Relaxed structures from a DFT study of randomly placed Cl atoms on N sites in TaN (Fm-3m); 5.8 per 100 lattice sites, or 12% of the N sites

They can include metastable forms, forms that only their symmetry keeps from distorting, and reference structures, such as a clean host or a free molecule. Many lattices were held, and may come from another functional. Learned potentials proposed many of the starting structures, and made any amorphous part.

A periodic cell (12 Cl, 92 N and 104 Ta atoms), relaxed in PBEsol with the lattice free:
208
Lattice="10.8071 6.4108 0.0091 -6.5232 8.6062 -7.6414 -4.2896 6.3656 12.5685" pbc="T T T"
Ta 4.431 14.607 -7.106
N -2.079 10.829 -7.046
Ta -0.141 8.459 -5.155
Ta 2.283 10.697 -5.169
Ta 2.301 14.814 -5.185
Ta 4.409 12.723 -4.994
Ta 0.463 12.789 -4.989
Ta -4.221 8.463 -4.941
Ta -2.109 10.294 -4.86
Cl -2.179 12.793 -4.924
N -4.302 10.722 -4.818
N 0.04 10.661 -4.771
N -6.396 8.574 -4.735
N -4.342 6.356 -4.476
N -2.12 8.273 -4.303
N 2.432 12.798 -4.332
Cl 6.274 10.502 -3.151
N 0.47 8.285 -3.051
N 2.375 10.397 -3.058
Ta 0.198 10.521 -2.578
Ta -4.37 10.599 -2.635
N -2.127 10.681 -2.608
N -4.285 12.832 -2.639
N 0.105 12.842 -2.624
Cl 2.185 14.948 -2.587
Ta -0.311 15.021 -2.587
Ta -2.023 4.36 -2.54
N -4.014 8.486 -2.539
N -6.541 10.686 -2.47
N -2.068 6.428 -2.361
Ta -6.145 8.486 -2.377
N 4.372 12.74 -2.374
Ta -1.839 8.525 -2.28
Ta -2.049 12.802 -2.348
Ta -4.255 6.403 -2.185
Ta 2.257 12.346 -2.247
Ta 0.052 6.423 -2.079
N 2.353 6.361 -2.097
Ta 2.337 8.574 -1.924
N 4.544 8.427 -1.737
Ta 4.281 10.598 -1.734
Ta 8.336 8.889 -0.713
N 2.133 17.158 -0.706
Ta -2.181 15.119 -0.501
N -4.225 10.756 -0.437
Ta 0.059 12.689 -0.412
N -6.604 12.94 -0.398
N 0.038 15.022 -0.412
Ta -4.414 8.603 -0.29
Ta -1.928 10.661 -0.339
Ta -6.6 10.753 -0.313
Ta -4.436 12.9 -0.345
N -2.182 12.862 -0.346
N 4.168 14.949 -0.251
Ta 0.052 17.309 -0.339
Ta -0.108 4.28 -0.206
Ta -2.196 6.288 -0.137
N -2.191 8.51 -0.063
Ta 0.083 8.626 -0.138
Ta 4.31 12.774 -0.112
N 2.145 13 -0.096
Ta 4.254 4.26 -0.04
Cl 8.612 6.562 -0.036
N 2.077 4.102 0.144
Ta 2.196 6.279 0.059
N -4.336 6.438 0.105
N 0.012 6.409 0.118
Ta 6.507 10.647 0.102
Ta 2.083 10.686 0.2
Ta 2.111 15.221 0.218
N 2.187 8.477 0.333
Ta 4.352 8.497 0.267
N -2.204 4.205 0.432
N 4.304 10.646 0.401
Cl -0.133 1.997 0.544
N 6.494 8.502 0.534
N 0.017 10.748 0.548
N 6.426 4.238 0.57
N 4.229 6.333 0.557
Ta 2.439 2.081 0.761
Ta 6.279 6.359 0.815
Ta -2.272 13.099 1.635
Ta -4.15 15.149 1.624
Ta -1.983 17.381 1.564
Ta -4.637 10.791 1.719
Ta -0.289 15.261 1.739
N -2.3 10.817 1.818
Ta -6.717 12.886 1.763
N -0.052 8.486 1.936
N -4.428 8.615 1.928
N -0.073 4.248 1.975
N -2.227 6.415 2.126
N 4.331 13.054 2.107
N -6.442 15.069 2.079
Ta 4.159 15.258 2.054
Ta -2.156 8.605 2.193
Ta 2.286 12.917 2.185
Ta -4.407 6.438 2.331
Ta 2.031 17.24 2.342
Ta -0.066 6.416 2.407
N 2.155 6.359 2.445
N 6.471 10.684 2.352
N 1.914 15.053 2.393
Ta -0.009 19.291 2.368
Ta -2.105 4.225 2.547
N 2.061 10.762 2.476
N 4.177 8.736 2.556
Ta 4.287 10.87 2.599
N 8.654 8.393 2.741
Ta 1.967 8.534 2.681
Ta 6.5 8.506 2.719
Ta -0.103 10.456 2.743
N -6.557 10.937 2.729
Ta 4.351 6.67 2.751
N -0.136 17.119 2.834
Ta 1.771 4.274 2.867
N -8.628 12.94 2.892
N -2.291 14.89 2.851
Ta -0.033 2.202 3.027
N 6.622 6.282 2.962
Cl -4.366 12.893 3.028
Cl -0.122 12.971 3
Cl -4.375 17.175 3.149
Ta -2.755 10.826 3.795
Ta -4.44 8.709 4.09
N 4.207 15.047 4.247
Ta -2.099 6.431 4.289
Ta 4.389 12.898 4.454
N -0.017 19.174 4.465
N -4.236 6.614 4.605
Ta 6.605 10.868 4.621
N 2.253 12.921 4.644
N 2.091 17.073 4.619
Ta 1.946 6.437 4.718
Ta 2.213 10.762 4.677
Ta 4.421 8.559 4.765
Ta 8.649 8.952 4.843
N 4.088 6.306 4.883
Ta 0.081 8.554 4.855
N 2.212 8.594 4.945
Ta -6.552 10.664 4.928
N 4.434 10.721 4.864
Ta -0.059 4.421 5.014
N 6.557 8.595 5.045
N 0.05 10.722 4.972
Ta -8.671 12.81 5.032
N -6.605 12.877 5.006
Ta -2.109 15.134 4.96
N -4.404 10.664 5.113
N 0.05 14.973 5.133
Ta 2.2 14.997 5.145
N -2.165 17.089 5.062
Ta -0.01 17.143 5.061
Ta -2.102 19.08 5.132
N -4.293 14.943 5.225
Cl -2.15 12.629 5.295
N -8.637 15 5.347
Ta -6.508 14.985 5.333
N -2.159 4.55 5.386
N -0.196 6.511 5.36
Ta -4.613 12.846 5.418
Ta 0.271 12.836 5.418
Cl -2.354 8.726 5.524
Ta -4.301 17.054 5.605
N 4.499 12.993 6.631
N 6.548 10.846 6.815
N 2.164 6.432 7.031
N 4.385 8.638 7.017
N 2.392 10.673 6.969
Ta 2.172 17.133 7.011
N -2.165 14.921 7.107
Ta -4.72 10.631 7.176
Ta 0.337 10.707 7.152
Ta 4.515 10.819 7.155
Ta 2.441 12.829 7.199
N -0.058 8.63 7.259
Ta 2.213 8.57 7.296
Ta -6.599 12.762 7.308
N 2.223 14.996 7.339
N 0.088 16.946 7.313
N -0.51 12.692 7.445
Ta 0.03 14.748 7.368
Ta -2.253 4.311 7.516
Ta 0.034 6.486 7.47
Cl -2.316 10.84 7.502
Ta -4.363 6.433 7.614
N -2.165 6.438 7.599
N -4.389 12.686 7.584
Ta 4.354 14.902 7.707
N -4.316 8.611 7.752
Ta -2.199 8.459 7.959
N -6.64 10.684 7.957
Ta -2.338 13.233 8.4
Ta 2.615 10.715 9.181
Ta 0.016 8.686 9.441
Ta 0.055 12.319 9.406
Ta 1.993 14.433 9.493
Ta 4.623 12.727 9.673
Ta -2.24 6.332 9.792
N 4.233 14.859 9.804
Ta -4.268 8.43 9.908
N -4.27 10.705 9.85
N -2.075 8.385 10.253
Ta -2.246 10.485 10.522
N 4.328 10.643 10.501
N -0.085 10.44 10.625
N -4.199 6.416 10.828
Cl 1.952 12.458 10.933

A periodic cell (12 Cl, 92 N and 104 Ta atoms), relaxed in PBEsol with the lattice free:
208
Lattice="-12.3571 -0.1229 -6.5633 -4.7833 8.5818 8.6449 5.0001 8.7386 -8.6902" pbc="T T T"
N -7.167 8.635 -13.157
Ta -4.671 8.769 -12.912
Ta -9.235 6.695 -10.992
Ta -7.498 8.735 -10.996
N -7.249 10.859 -11.019
N -7.106 6.637 -10.905
Ta -4.941 6.695 -10.894
N -0.171 8.599 -10.877
N -5.421 8.763 -10.941
Ta -9.591 10.845 -10.933
Ta -4.98 10.863 -10.887
Ta -2.455 8.708 -10.803
Ta -2.842 6.681 -8.857
Ta -5.073 8.706 -8.864
N -7.21 4.151 -8.807
N -9.765 6.444 -8.786
Ta -9.357 8.606 -8.788
N -7.219 8.574 -8.752
Ta -7.495 10.744 -8.807
Ta -3.038 10.826 -8.779
N -7.392 12.964 -8.762
Ta -7.484 6.364 -8.724
N -5.21 6.621 -8.653
Ta 0.068 8.711 -8.697
N 2.978 8.791 -8.679
N -2.026 8.855 -8.681
N -9.616 10.797 -8.729
N -5.264 10.838 -8.68
Ta -9.648 13.084 -8.747
N -0.744 6.526 -8.518
Ta -9.622 4.306 -8.319
Ta -3.113 13.024 -6.887
N 0.648 8.527 -6.757
Ta -3.134 8.623 -6.759
Ta -3.021 4.254 -6.654
N -9.846 8.496 -6.689
N -11.833 10.721 -6.7
N -7.33 10.811 -6.662
Ta -11.843 12.947 -6.75
Ta -9.672 15.12 -6.692
Ta -7.402 4.255 -6.585
N -7.356 6.476 -6.561
N -3.059 6.465 -6.585
N 3.11 6.638 -6.567
N -5.291 8.57 -6.601
Ta -7.532 8.654 -6.575
Ta 0.765 10.858 -6.599
N 2.939 10.982 -6.622
Ta -7.3 12.957 -6.628
N -5.15 12.964 -6.559
N -11.883 15.112 -6.616
Ta -10.08 2.142 -6.506
N -5.229 4.158 -6.55
Ta -9.568 6.367 -6.5
Ta -0.975 6.809 -6.494
Ta 2.795 8.779 -6.52
Ta -9.609 10.628 -6.546
Cl -1.674 10.797 -6.532
N -9.546 12.891 -6.528
N -7.676 2.082 -6.375
Ta -12.004 4.189 -6.378
Ta -5.204 6.384 -6.409
Ta -5.102 10.755 -6.417
N -7.427 15.1 -6.431
N -11.805 6.369 -6.332
Ta -12.014 8.516 -6.276
N -9.659 4.219 -6.207
Ta -0.953 4.429 -5.129
N -1.616 8.24 -5.086
Ta 0.396 8.982 -4.804
Ta -12.283 2.076 -4.566
Ta -12.085 10.479 -4.588
Ta -9.497 8.443 -4.454
Ta -7.238 10.664 -4.461
N -9.525 10.753 -4.502
N -11.684 12.664 -4.482
Ta -11.907 14.95 -4.462
N -9.708 15.185 -4.507
N -2.876 4.416 -4.374
Ta -7.357 6.353 -4.354
Cl 0.62 6.389 -4.367
Ta -12.66 6.49 -4.362
N -7.28 8.512 -4.372
Ta -2.892 9.792 -4.36
N 0.5 10.973 -4.377
Ta -5.324 12.621 -4.375
Cl -2.269 12.725 -4.423
N -7.415 12.964 -4.422
Cl -4.459 14.973 -4.358
N -10.061 2.148 -4.346
Ta -4.955 4.119 -4.284
N -7.289 4.193 -4.323
N -12.489 4.332 -4.348
N -9.583 6.344 -4.288
N -5.077 6.297 -4.275
Ta -5.108 8.499 -4.35
N 2.392 8.772 -4.277
Ta -9.602 13.011 -4.296
Ta 0.636 13.063 -4.325
Ta -7.74 2.042 -4.153
N -5.674 2.108 -4.187
Ta -2.885 6.652 -4.205
N -11.592 8.375 -4.173
Ta -7.632 15.173 -4.192
Ta -9.431 4.235 -4.107
N -4.931 10.636 -4.148
Cl -0.364 4.05 -2.719
Ta -9.15 10.469 -2.501
Cl -1.679 10.679 -2.353
N -2.531 2.224 -2.254
N -10.493 4.311 -2.282
N -1.774 6.461 -2.251
Cl 0.35 8.628 -2.26
Ta -14.314 10.063 -2.347
N -7.085 10.907 -2.337
Ta 0.731 11.247 -2.258
N -0.385 13.088 -2.334
Ta -11.587 13.165 -2.302
N -6.71 15.14 -2.271
N -2.418 15.13 -2.28
Ta -12.635 4.216 -2.213
Ta -2.807 4.447 -2.152
N -12.752 6.36 -2.22
N -9.489 8.376 -2.239
Cl -11.574 10.702 -2.211
N -9.511 12.495 -2.166
Cl -14.133 12.7 -2.175
Ta -7.464 13.148 -2.214
Ta 0.2 15.107 -2.242
Ta -4.804 2.028 -2.135
N -5.048 4.197 -2.138
Ta -9.381 6.215 -2.113
N -7.226 6.36 -2.139
Ta -4.96 6.386 -2.105
Ta -12.304 8.386 -2.148
Ta -7.271 8.587 -2.115
N -5.125 8.561 -2.106
N -4.921 12.917 -2.13
N -6.967 2.053 -2.021
Ta -7.396 4.124 -2.027
Ta -3.022 8.447 -1.956
Ta 0.477 6.139 -1.805
Ta -4.971 10.77 -1.825
Ta -2.599 13.073 -1.846
Ta -4.615 15.053 -1.719
N -1.722 4.46 -0.25
N -10.506 6.287 -0.281
N -0.057 2.209 -0.212
Ta -2.4 2.359 -0.166
Ta -10.047 4.228 -0.169
N -14.951 6.453 -0.198
Ta -2.695 6.452 -0.197
N -1.698 8.602 -0.231
Ta -7.31 10.678 -0.183
Ta -9.766 13.197 -0.187
Ta -9.538 8.153 -0.086
N -11.736 8.534 -0.139
N -14.7 10.781 -0.149
N -1.722 12.841 -0.06
N -7.573 12.981 -0.108
Ta -1.765 15.148 -0.111
N -4.599 2.084 -0.001
Ta -12.591 6.434 -0.032
N -5.013 6.445 0.015
N -7.334 8.445 0.031
Cl -9.995 10.641 0.013
Ta -2.494 10.687 -0.013
N -6.908 4.065 0.066
Ta -4.701 4.244 0.052
Ta -7.387 6.21 0.059
Ta -5.107 8.697 0.116
Ta -12.598 10.541 0.107
Ta -5.418 12.839 0.069
Ta -14.552 8.538 0.15
N -4.445 10.922 0.338
Cl -3.856 13.641 1.742
Ta -2.394 4.391 1.844
Ta -10.233 6.359 1.79
Ta -2.386 8.676 1.797
Ta -1.468 13.066 1.91
Ta -16.995 8.495 1.975
Ta -12.244 8.512 1.996
N -7.788 10.549 1.96
N -6.831 6.206 2.104
Ta -4.707 6.54 2.133
N -2.42 6.52 2.097
Ta -5.712 10.519 2.081
N -1.803 10.807 2.055
N -4.537 4.31 2.203
Ta -7.686 8.281 2.16
N -9.921 8.462 2.175
N -4.441 8.73 2.249
N -14.552 8.54 2.277
Ta -9.802 10.621 2.477
Cl -4.001 11.375 3.509
N -2.377 4.533 4.182
Ta -6.9 6.507 4.185
Ta -5.377 8.58 4.246
N -4.661 6.462 4.296
Ta -2.463 7.068 4.284
N -12.205 8.502 4.252
Ta -7.545 10.7 4.313
N -7.581 8.493 4.398
Ta -9.667 8.759 4.404
N -3.383 8.932 4.925
Ta -4.372 10.259 6.399
N -5.437 8.463 6.452
Ta -7.602 8.497 6.602

A periodic cell (12 Cl, 92 N and 104 Ta atoms), relaxed in PBEsol with the lattice free:
208
Lattice="-0.0691 -9.4222 8.7459 -4.3932 9.4316 8.7853 -13.2609 -2.4266 -2.1597" pbc="T T T"
Ta -13.241 -4.468 -0.005
Ta -11.243 -2.349 0.009
Ta -6.241 -2.265 0.028
N -13.391 -2.25 -0.035
N -11.397 -0.175 0.014
N -8.31 -2.215 0.06
N -2.193 -0.11 0.057
Ta -9.313 -0.332 0.213
Ta -13.487 -0.114 0.366
Ta -4.29 -0.304 0.576
Ta -11.024 -5.065 2.136
N -6.666 -2.851 2.055
Ta -9.068 -2.475 2.103
N -13.223 -4.896 2.156
N -8.865 -4.772 2.167
Ta -13.551 -2.67 2.155
N -2.148 -2.688 2.176
Ta -4.375 -2.696 2.252
N -11.252 -2.624 2.256
Ta -6.532 -0.657 2.324
Ta -11.11 -0.431 2.255
N -8.786 -0.35 2.292
Ta -2.228 -0.431 2.296
Ta -13.152 -7.176 2.395
N -13.331 -0.458 2.358
Ta -6.73 -4.983 2.458
N -4.819 0.618 2.475
Ta -13.428 1.733 2.501
Ta -8.387 1.689 2.577
Ta -6.081 1.461 3.96
Ta -11.149 -7.188 4.244
N -10.992 -4.852 4.236
N -2.037 -4.759 4.246
Ta -6.712 -2.775 4.15
N -8.989 -6.891 4.257
Ta -13.292 -4.837 4.325
N -13.272 -2.555 4.26
Ta -2.184 -2.566 4.315
N -8.893 -2.447 4.324
Ta -4.292 -0.601 4.316
N -2.397 0.351 4.291
N -4.491 2.835 4.301
Ta -4.277 -4.918 4.351
Ta -8.791 -4.682 4.428
Ta -11.084 -2.593 4.423
N -11.065 -0.399 4.402
Ta -13.494 -0.312 4.434
N -9.301 1.829 4.352
Ta -15.374 2.385 4.413
Ta -2.358 2.459 4.416
N -13.291 2.843 4.408
N -10.972 4.179 4.412
N -13.367 -7.093 4.535
N -6.496 -4.929 4.536
N -4.509 -2.751 4.459
N -6.514 -0.62 4.489
Ta -8.673 -0.215 4.49
N -15.384 4.66 4.503
Ta -11.356 1.891 4.579
Cl -7.154 2.763 5.603
Ta -8.845 -6.998 6.34
Ta -11.263 -4.831 6.286
Ta -13.307 -2.848 6.308
Ta -11.101 4.974 6.297
Ta -6.994 -9.29 6.396
N -11.019 -7.027 6.427
Ta -2.237 -4.939 6.445
Ta -2.25 -0.41 6.375
Ta -13.372 1.658 6.41
Ta -9.142 -2.613 6.501
Ta -4.061 -2.569 6.536
Ta -15.537 -0.41 6.465
Ta -11.03 -0.376 6.506
Ta -6.48 0.338 6.494
N -2.351 1.727 6.495
Ta -9.288 1.981 6.481
Ta -4.264 2.676 6.489
N -8.921 4.566 6.527
N -4.452 4.847 6.516
Cl -13.481 -9.673 6.583
Ta -10.964 -9.32 6.573
N -2.303 -7.217 6.627
Ta -13.212 -6.787 6.618
Ta -6.875 -4.985 6.6
N -4.519 -4.668 6.559
N -2.061 -2.724 6.621
Cl -6.638 -2.276 6.643
N -13.251 -0.55 6.621
N -4.435 -0.453 6.577
N -8.694 -0.208 6.566
N -15.313 2.773 6.572
N -11.322 2.751 6.57
Ta -15.434 4.919 6.631
Ta -6.662 4.897 6.606
Ta -4.373 7.051 6.617
N -8.953 -9.256 6.73
N -6.624 -7.157 6.663
N -9.054 -4.812 6.737
N -13.234 5.14 6.652
Ta -8.851 6.768 6.665
N -6.665 7.115 6.679
Ta -4.498 -6.713 6.805
N -11.239 -2.679 6.775
N -13.281 -4.773 7.241
Ta -15.339 1.595 8.37
Ta -11.377 -7.51 8.488
Ta -11.11 1.885 8.532
Ta -4.123 4.397 8.55
N -8.608 -2.018 8.639
N -2.167 -0.272 8.636
Ta -8.667 0.193 8.585
N -4.441 2.173 8.618
Ta -6.595 2.405 8.606
Ta -8.474 4.593 8.616
N -2.127 -4.771 8.693
N -6.517 -4.264 8.66
Ta -15.775 -2.535 8.655
N -4.383 -2.32 8.698
N -6.531 0.128 8.735
Cl -13.346 2.963 8.65
Ta -4.407 9.07 8.71
N -4.579 -7.607 8.84
Ta -2.654 -6.833 8.765
Ta -4.37 -4.542 8.832
Ta -10.704 -2.12 8.843
N -15.362 -0.446 8.753
Ta -13.166 -0.071 8.78
N -10.929 -0.107 8.771
Ta -4.346 -0.093 8.809
N -8.875 2.432 8.763
Cl -10.977 4.435 8.755
N -6.316 4.717 8.831
N -15.554 4.852 8.829
Ta -13.534 5.302 8.766
N -4.29 6.831 8.809
N -8.533 6.915 8.836
Ta -6.45 7.07 8.807
Ta -6.426 -6.435 8.862
Cl -11.126 -4.678 8.875
Ta -8.627 -4.17 8.936
Cl -13.256 -2.589 8.879
Ta -2.159 -2.462 8.895
Cl -7.017 -8.832 8.965
N -13.442 -7.44 8.953
Cl -9.004 -6.641 8.977
Ta -6.512 -2.103 9.134
Ta -13.67 -5.412 9.196
N -15.406 2.272 10.64
N -8.917 0.107 10.751
Ta -4.334 2.16 10.809
N -10.999 2.296 10.829
N -6.547 2.252 10.798
N -2.387 -7.089 10.903
Cl -11.161 -6.687 10.934
Ta -4.508 -6.643 10.857
Ta -15.51 0.08 10.927
Ta -6.808 4.405 10.919
N -8.953 4.517 10.858
Cl -4.331 4.988 10.938
N -15.34 -6.566 10.965
N -6.705 -6.517 11.023
Ta -2.369 -4.805 10.99
N -13.241 -4.443 11.013
Ta -6.76 -4.398 11.008
N -4.55 -4.376 11.018
Ta -8.894 -2.172 10.964
Ta -4.491 -2.166 10.973
N -15.454 -2.146 10.993
N -11.159 -2.089 10.994
N -13.322 -0.084 11.013
Ta -6.697 0.041 11.006
Ta -11.122 0.073 10.973
Ta -13.213 2.12 10.994
Ta -8.797 2.327 11.007
N -8.933 -4.404 11.059
N -2.33 -2.259 11.094
N -4.576 0.087 11.142
Ta -15.467 -4.382 11.161
N -6.71 -2.158 11.224
Ta -11.064 -4.168 11.383
Ta -13.313 -2.324 11.41
Ta -17.64 0.2 12.896
Ta -8.697 0.226 12.865
N -4.463 2.39 12.957
N -4.417 -2.302 13.143
N -10.911 0.103 13.129
Ta -11.139 2.293 13.136
Ta -13.225 -4.502 13.228
Ta -4.201 -4.547 13.155
Ta -8.967 -4.243 13.195
N -6.698 -4.176 13.171
Ta -15.592 -2.486 13.248
N -8.833 -2.056 13.222
N -15.447 0.024 13.155
Ta -13.251 0.212 13.201
N -6.536 0.248 13.244
Ta -6.722 2.426 13.196
Ta -11.074 -2.088 13.287
Ta -6.577 -2.023 13.318
Ta -4.36 -0.075 13.323
N -13.408 -1.933 13.42
N -8.956 2.317 13.358
N -15.663 -2.078 15.354
Ta -6.278 -0.141 15.418
N -4.328 0.572 15.371
Ta -13.448 -2.144 15.536
N -11.063 -2.067 15.451
Cl -8.827 -0.024 15.457
